Relaxed structures: AlP0.1875Sb0.8125/Al0.9375Ga0.0625Sb on InAs(001)

Each layer is strained to the substrate's lattice, and an alloy is one quasirandom cell.

A superlattice of the two layers (Al47GaP5Sb43), relaxed in r2SCAN:
96
Lattice="8.6069 0 0 0 8.6069 0 0 0 36.6081" pbc="T T T"
Al 8.596 4.302 0.688
Al 0.159 0.009 0.803
Al 4.314 4.258 0.76
Al 4.133 0.045 0.866
P 2.113 0.044 2.241
Sb 6.482 0.038 2.215
Sb 2.119 4.275 2.244
Sb 6.49 4.261 2.312
Al 2.132 6.614 3.564
Al 2.012 2.01 3.708
Al 6.463 6.502 3.747
Al 6.635 2.091 3.886
P 0.076 2.077 5.209
Sb 4.267 2.096 5.181
Sb 0.057 6.492 5.208
Sb 4.238 6.519 5.188
Al 0.044 4.134 6.531
Al 4.278 4.3 6.645
Al 0.147 0.13 6.687
Al 4.138 0.015 6.809
P 2.116 0.03 8.135
Sb 6.473 0.023 8.13
Sb 6.489 4.279 8.144
Sb 2.127 4.286 8.16
Al 2.147 1.993 9.546
Al 2.126 6.625 9.517
Al 6.452 2.119 9.722
Al 6.474 6.489 9.686
Sb 0.059 2.092 11.179
Sb 4.236 2.091 11.18
Sb 0.059 6.525 11.177
Sb 4.241 6.519 11.178
Al 0.053 4.308 12.624
Al 4.252 4.285 12.661
Al 0.15 0.005 12.822
Al 4.136 0.027 12.85
P 2.119 0.037 14.242
Sb 6.469 0.024 14.219
Sb 2.129 4.291 14.246
Sb 6.48 4.268 14.153
Al 2.136 6.622 15.581
Al 2.018 2.012 15.695
Al 6.459 6.438 15.682
Al 6.614 2.152 15.796
P 0.036 2.119 17.143
Sb 4.288 2.127 17.153
Sb 0.026 6.472 17.181
Sb 4.27 6.482 17.171
Al 0.043 4.13 18.54
Al 0 0.159 18.587
Al 4.312 0.013 18.738
Al 4.263 4.292 18.682
Sb 6.494 4.269 20.14
Sb 2.113 0.033 20.216
Sb 6.502 0.033 20.218
Sb 2.111 4.264 20.219
Al 6.502 6.436 21.713
Al 2.109 6.454 21.737
Al 2.149 2.147 21.814
Al 6.46 2.172 21.781
Sb 4.314 2.155 23.348
Sb 4.311 6.45 23.255
Sb 8.603 6.449 23.34
Sb 8.598 2.156 23.36
Al 4.307 4.328 24.876
Al 8.606 4.309 24.91
Al 4.31 8.581 24.871
Al 8.602 8.6 24.903
Sb 2.161 4.309 26.449
Sb 2.16 8.601 26.449
Sb 6.448 4.315 26.457
Sb 6.448 8.593 26.457
Al 2.156 2.156 28.012
Al 6.452 2.151 28.009
Al 2.153 6.45 28.016
Ga 6.454 6.454 28.014
Sb 4.309 2.159 29.575
Sb 8.603 2.157 29.577
Sb 4.315 6.449 29.567
Sb 8.596 6.448 29.567
Al 4.329 4.307 31.144
Al 4.305 8.604 31.117
Al 8.606 8.599 31.126
Al 8.582 4.31 31.152
Sb 2.158 4.316 32.672
Sb 2.159 8.595 32.679
Sb 6.448 8.598 32.681
Sb 6.449 4.311 32.763
Al 2.153 2.158 34.213
Al 6.451 2.108 34.275
Al 2.175 6.45 34.254
Al 6.435 6.499 34.308
Sb 0.026 2.122 35.792
Sb 4.273 2.12 35.807
Sb 0.027 6.491 35.808
Sb 4.279 6.484 35.894
